Relaxed structures: Pb2OFI

In Pb2OFI, a fraction x of the I atoms was replaced by Br. Every composition used one cell of 10 atoms with 2 of these sites, and the atoms and the lattice relaxed.

Pb2OFI (Cmme), relaxed in HSE06 (our DFT code):
{"group": "Cmme", "cell": {"a": 5.932, "b": 13.736, "c": 5.969}, "sites": [["F", "4b", 0.25, 0, 0.5], ["I", "4g", 0, 0.25, 0.2384], ["O", "4a", 0.25, 0, 0], ["Pb", "8m", 0, 0.0908, 0.782]]}

Pb2OFI (Cmme), relaxed in PBEsol (our DFT code):
{"group": "Cmme", "cell": {"a": 5.883, "b": 13.344, "c": 5.896}, "sites": [["F", "4b", 0.25, 0, 0.5], ["I", "4g", 0, 0.25, 0.2429], ["O", "4a", 0.25, 0, 0], ["Pb", "8m", 0, 0.0942, 0.7795]]}

Pb2OFI (Cmme), relaxed in r2SCAN (our DFT code):
{"group": "Cmme", "cell": {"a": 5.939, "b": 13.6, "c": 5.957}, "sites": [["F", "4b", 0.25, 0, 0.5], ["I", "4g", 0, 0.25, 0.2415], ["O", "4a", 0.25, 0, 0], ["Pb", "8m", 0, 0.0916, 0.7802]]}

Pb2OFI (Cmme), relaxed in MS1 (VASP):
{"group": "Cmme", "cell": {"a": 5.957, "b": 13.729, "c": 5.978}, "sites": [["F", "4b", 0.25, 0, 0.5], ["I", "4g", 0, 0.25, 0.2399], ["O", "4a", 0.25, 0, 0], ["Pb", "8m", 0, 0.0916, 0.781]]}

Pb2OFI (Cmme), relaxed in r2SCAN+rVV10 (our DFT code):
{"group": "Cmme", "cell": {"a": 5.904, "b": 13.372, "c": 5.915}, "sites": [["F", "4b", 0.25, 0, 0.5], ["I", "4g", 0, 0.25, 0.2454], ["O", "4a", 0.25, 0, 0], ["Pb", "8m", 0, 0.0933, 0.7793]]}

Pb2OFI (Cmme), relaxed in HSEsol (our DFT code):
{"group": "Cmme", "cell": {"a": 5.854, "b": 13.391, "c": 5.876}, "sites": [["F", "4b", 0.25, 0, 0.5], ["I", "4g", 0, 0.25, 0.2422], ["O", "4a", 0.25, 0, 0], ["Pb", "8m", 0, 0.0929, 0.7805]]}

Pb4O2F2IBr (Cmm2), relaxed in PBEsol (our DFT code):
{"group": "Cmm2", "cell": {"a": 5.84, "b": 13.067, "c": 5.861}, "sites": [["Br", "2a", 0, 0, 0.7786], ["F", "4c", 0.25, 0.25, 0.4989], ["I", "2b", 0, 0.5, 0.247], ["O", "4c", 0.25, 0.25, 0.9957], ["Pb", "4e", 0, 0.1529, 0.2167], ["Pb", "4e", 0, 0.3472, 0.776]]}

Pb4O2F2IBr (Cmm2), relaxed in r2SCAN (our DFT code):
{"group": "Cmm2", "cell": {"a": 5.885, "b": 13.328, "c": 5.907}, "sites": [["Br", "2a", 0, 0, 0.7777], ["F", "4c", 0.25, 0.25, 0.4989], ["I", "2b", 0, 0.5, 0.247], ["O", "4c", 0.25, 0.25, 0.9959], ["Pb", "4e", 0, 0.1553, 0.2162], ["Pb", "4e", 0, 0.3447, 0.7767]]}

Pb4O2F2IBr (Cmm2), relaxed in MS1 (VASP):
{"group": "Cmm2", "cell": {"a": 5.914, "b": 13.437, "c": 5.938}, "sites": [["Br", "2a", 0, 0, 0.7824], ["F", "4c", 0.25, 0.25, 0.499], ["I", "2b", 0, 0.5, 0.2463], ["O", "4c", 0.25, 0.25, 0.9953], ["Pb", "4e", 0, 0.1554, 0.2146], ["Pb", "4e", 0, 0.3445, 0.7767]]}

Pb4O2F2IBr (Cmm2), relaxed in r2SCAN+rVV10 (our DFT code):
{"group": "Cmm2", "cell": {"a": 5.855, "b": 13.088, "c": 5.867}, "sites": [["Br", "2a", 0, 0, 0.7714], ["F", "4c", 0.25, 0.25, 0.4989], ["I", "2b", 0, 0.5, 0.2491], ["O", "4c", 0.25, 0.25, 0.9965], ["Pb", "4e", 0, 0.1536, 0.2179], ["Pb", "4e", 0, 0.3465, 0.7765]]}

Pb4O2F2IBr (Cmm2), relaxed in HSEsol (our DFT code):
{"group": "Cmm2", "cell": {"a": 5.81, "b": 13.113, "c": 5.838}, "sites": [["Br", "2a", 0, 0, 0.7784], ["F", "4c", 0.25, 0.25, 0.499], ["I", "2b", 0, 0.5, 0.2468], ["O", "4c", 0.25, 0.25, 0.9957], ["Pb", "4e", 0, 0.1543, 0.2157], ["Pb", "4e", 0, 0.3458, 0.7769]]}

Pb2OFBr (Cmme), relaxed in HSE06 (our DFT code):
{"group": "Cmme", "cell": {"a": 5.836, "b": 13.109, "c": 5.875}, "sites": [["Br", "4g", 0, 0.25, 0.2253], ["F", "4b", 0.25, 0, 0.5], ["O", "4a", 0.25, 0, 0], ["Pb", "8m", 0, 0.0972, 0.7817]]}

Pb2OFBr (Cmme), relaxed in PBEsol (our DFT code):
{"group": "Cmme", "cell": {"a": 5.787, "b": 12.742, "c": 5.803}, "sites": [["Br", "4g", 0, 0.25, 0.23], ["F", "4b", 0.25, 0, 0.5], ["O", "4a", 0.25, 0, 0], ["Pb", "8m", 0, 0.1008, 0.7791]]}

Pb2OFBr (Cmme), relaxed in r2SCAN (our DFT code):
{"group": "Cmme", "cell": {"a": 5.829, "b": 12.968, "c": 5.845}, "sites": [["Br", "4g", 0, 0.25, 0.2304], ["F", "4b", 0.25, 0, 0.5], ["O", "4a", 0.25, 0, 0], ["Pb", "8m", 0, 0.0986, 0.7797]]}

Pb2OFBr (Cmme), relaxed in MS1 (VASP):
{"group": "Cmme", "cell": {"a": 5.864, "b": 13.076, "c": 5.881}, "sites": [["Br", "4g", 0, 0.25, 0.2278], ["F", "4b", 0.25, 0, 0.5], ["O", "4a", 0.25, 0, 0], ["Pb", "8m", 0, 0.0982, 0.7805]]}

Pb2OFBr (Cmme), relaxed in HSEsol (our DFT code):
{"group": "Cmme", "cell": {"a": 5.756, "b": 12.765, "c": 5.78}, "sites": [["Br", "4g", 0, 0.25, 0.2299], ["F", "4b", 0.25, 0, 0.5], ["O", "4a", 0.25, 0, 0], ["Pb", "8m", 0, 0.0996, 0.78]]}
